Relaxed surfaces of Pb2SnMgCa2Te6 (C2/m)

Miller indices refer to the conventional cell with roughly a = 7.7 Å, b = 13.4 Å, c = 7.8 Å, beta = 109.3°. A slab's termination, or an adsorbate's site, needn't be the most stable one. Unless it was free, the lattice is the bulk crystal's, which may come from another functional.

A (131) slab (8 Ca, 4 Mg, 8 Pb, 4 Sn and 24 Te atoms), relaxed in r2SCAN+rVV10:
48
Lattice="10.0484 0 0 4.0905 12.0476 0 0 0 24.8597" pbc="T T F"
Te 7.49 7.342 7.529
Te 5.524 11.46 7.532
Te 5.528 1.518 7.62
Te 9.255 3.488 7.619
Te 3.758 5.447 7.592
Te 11.625 9.528 7.617
Ca 8.504 0.45 7.78
Pb 2.532 2.525 7.798
Pb 10.545 6.476 7.754
Ca 4.55 8.48 7.791
Sn 8.645 10.673 7.778
Mg 6.54 4.622 8.043
Mg 11.626 9.46 10.48
Pb 7.495 7.501 10.636
Sn 9.473 3.399 10.66
Ca 3.54 5.497 10.74
Pb 5.536 11.493 10.663
Ca 5.505 1.493 10.76
Te 10.622 6.624 10.816
Te 8.812 10.491 10.768
Te 8.481 0.402 10.858
Te 2.518 2.522 10.86
Te 6.523 4.455 10.88
Te 4.368 8.532 10.883
Te 9.771 3.515 13.977
Te 3.517 5.423 14.044
Te 7.616 7.593 13.98
Te 11.621 9.526 14
Te 5.658 11.645 14.002
Te 5.327 1.556 14.092
Ca 10.599 6.551 14.119
Ca 8.634 10.554 14.1
Pb 8.603 0.555 14.196
Pb 6.644 4.547 14.224
Sn 4.666 8.649 14.2
Mg 2.513 2.588 14.38
Mg 7.599 7.426 16.817
Sn 5.494 1.374 17.081
Ca 9.589 3.568 17.069
Pb 3.594 5.572 17.106
Pb 11.607 9.523 17.062
Ca 5.634 11.597 17.08
Te 2.514 2.52 17.243
Te 4.884 8.559 17.241
Te 8.61 10.529 17.24
Te 8.614 0.588 17.328
Te 6.649 4.705 17.331
Te 10.381 6.6 17.268

A (10-1) slab (8 Ca, 4 Mg, 8 Pb, 4 Sn and 24 Te atoms), relaxed in r2SCAN+rVV10 with the first 24 atoms held:
48
Lattice="8.984 0 0 0 13.4365 0 0 0 24.7045" pbc="T T F"
Te 4.583 2.124 10.729
Te 4.486 6.718 10.691
Te 4.583 11.313 10.729
Sn 2.222 0 10.762
Mg 6.714 0 10.762
Te 8.846 2.124 10.794
Pb 2.222 4.452 10.762
Ca 6.714 4.472 10.762
Te 8.943 6.718 10.833
Pb 2.222 8.984 10.762
Ca 6.714 8.965 10.762
Te 8.846 11.313 10.794
Te 6.708 0 13.871
Ca 8.937 2.247 13.943
Pb 4.445 2.266 13.943
Te 6.805 4.594 13.91
Sn 4.445 6.718 13.943
Mg 8.937 6.718 13.943
Te 6.805 8.842 13.91
Pb 4.445 11.17 13.943
Ca 8.937 11.19 13.943
Te 2.182 0 14.014
Te 2.085 4.594 13.975
Te 2.085 8.842 13.975
Te 2.275 0 7.64
Te 2.374 4.59 7.562
Te 6.617 4.603 7.599
Te 2.374 8.847 7.562
Te 6.617 8.834 7.599
Ca 4.499 2.266 7.686
Pb 8.954 2.304 7.72
Pb 8.954 11.133 7.72
Ca 4.499 11.171 7.686
Te 6.713 0 7.761
Sn 8.96 6.718 7.769
Mg 4.469 6.718 7.884
Mg 2.198 0 16.821
Sn 6.691 0 16.935
Te 8.938 6.718 16.943
Pb 6.698 4.415 16.984
Ca 2.168 4.453 17.019
Ca 2.168 8.984 17.019
Pb 6.698 9.022 16.984
Te 0.051 2.115 17.106
Te 4.293 2.128 17.142
Te 4.392 6.718 17.064
Te 0.051 11.321 17.106
Te 4.293 11.308 17.142

A (001) slab (8 Ca, 4 Mg, 8 Pb, 4 Sn and 24 Te atoms), relaxed in r2SCAN+rVV10:
48
Lattice="7.7583 0 0 -0.0043 13.4402 0 0 0 29.7487" pbc="T T F"
Pb 1.803 1.05 7.789
Sn 5.81 3.316 7.798
Pb 5.945 7.904 7.899
Te 4.45 1.161 9.248
Te 4.534 5.492 9.2
Te 0.722 7.808 9.398
Te 0.424 3.133 9.518
Te 4.351 9.789 9.535
Te 0.527 12.46 9.461
Ca 7.084 5.666 11.126
Ca 7.075 10.018 11.091
Ca 3.201 12.278 11.108
Ca 3.232 3.374 11.152
Mg 7.292 0.977 11.317
Mg 3.051 8.069 11.382
Te 5.83 3.283 12.916
Te 2.023 5.724 12.863
Te 5.858 12.407 12.904
Te 1.923 1.131 12.956
Te 5.681 7.799 12.967
Te 1.879 10.144 13.039
Sn 4.549 5.567 14.801
Pb 4.507 1.125 14.875
Pb 0.636 3.404 14.873
Pb 0.594 7.853 14.869
Pb 4.545 10.115 14.88
Sn 0.59 12.402 14.948
Te 3.26 7.825 16.71
Te 7.071 1.245 16.833
Te 3.22 3.397 16.793
Te 7.039 5.561 16.845
Te 7.216 10.17 16.782
Te 3.116 12.244 16.886
Mg 5.609 3.551 18.432
Mg 2.087 9.9 18.367
Ca 1.911 1.154 18.596
Ca 1.938 5.69 18.641
Ca 5.813 12.302 18.623
Ca 5.822 7.951 18.658
Te 4.719 1.396 20.23
Te 0.788 8.179 20.214
Te 4.611 5.508 20.287
Te 4.416 10.16 20.351
Te 0.693 3.367 20.501
Te 0.604 12.477 20.549
Pb 6.951 10.065 21.849
Sn 7.091 1.213 21.95
Pb 3.34 3.478 21.96

A (111) slab (6 Ca, 3 Mg, 6 Pb, 3 Sn and 18 Te atoms), relaxed in r2SCAN+rVV10:
36
Lattice="7.7583 0 0 2.5693 11.6168 0 0 0 26.6701" pbc="T T F"
Te 3.361 1.324 7.596
Te 8.639 7.412 7.701
Pb 1.935 4.428 7.926
Ca 7.234 10.137 7.906
Sn 5.7 2.391 9.048
Te 4.446 5.604 9.018
Te 9.794 11.315 8.979
Mg 3.032 8.142 9.367
Te 5.544 9.413 10.345
Pb 2.015 0.87 10.361
Ca 7.13 6.666 10.39
Te 8.45 3.816 10.66
Pb 8.491 10.763 11.794
Te 4.727 2.17 11.912
Ca 3.297 4.986 11.895
Te 1.929 7.821 11.958
Mg 7.104 3.21 13.335
Te 5.887 6.059 13.292
Sn 4.51 9.018 13.335
Te 0.564 0.361 13.378
Te 7.091 10.216 14.713
Ca 3.154 1.433 14.775
Te 1.723 4.249 14.759
Pb 8.288 7.273 14.876
Te 5.758 2.603 16.01
Pb 4.436 5.55 16.309
Te 3.476 8.624 16.325
Ca 9.648 11.37 16.28
Mg 5.988 9.895 17.303
Sn 8.509 4.029 17.622
Te 2.005 0.816 17.652
Te 6.984 6.722 17.691
Pb 4.515 1.992 18.745
Ca 1.786 7.899 18.764
Te 8.14 10.625 18.969
Te 3.09 5.096 19.075
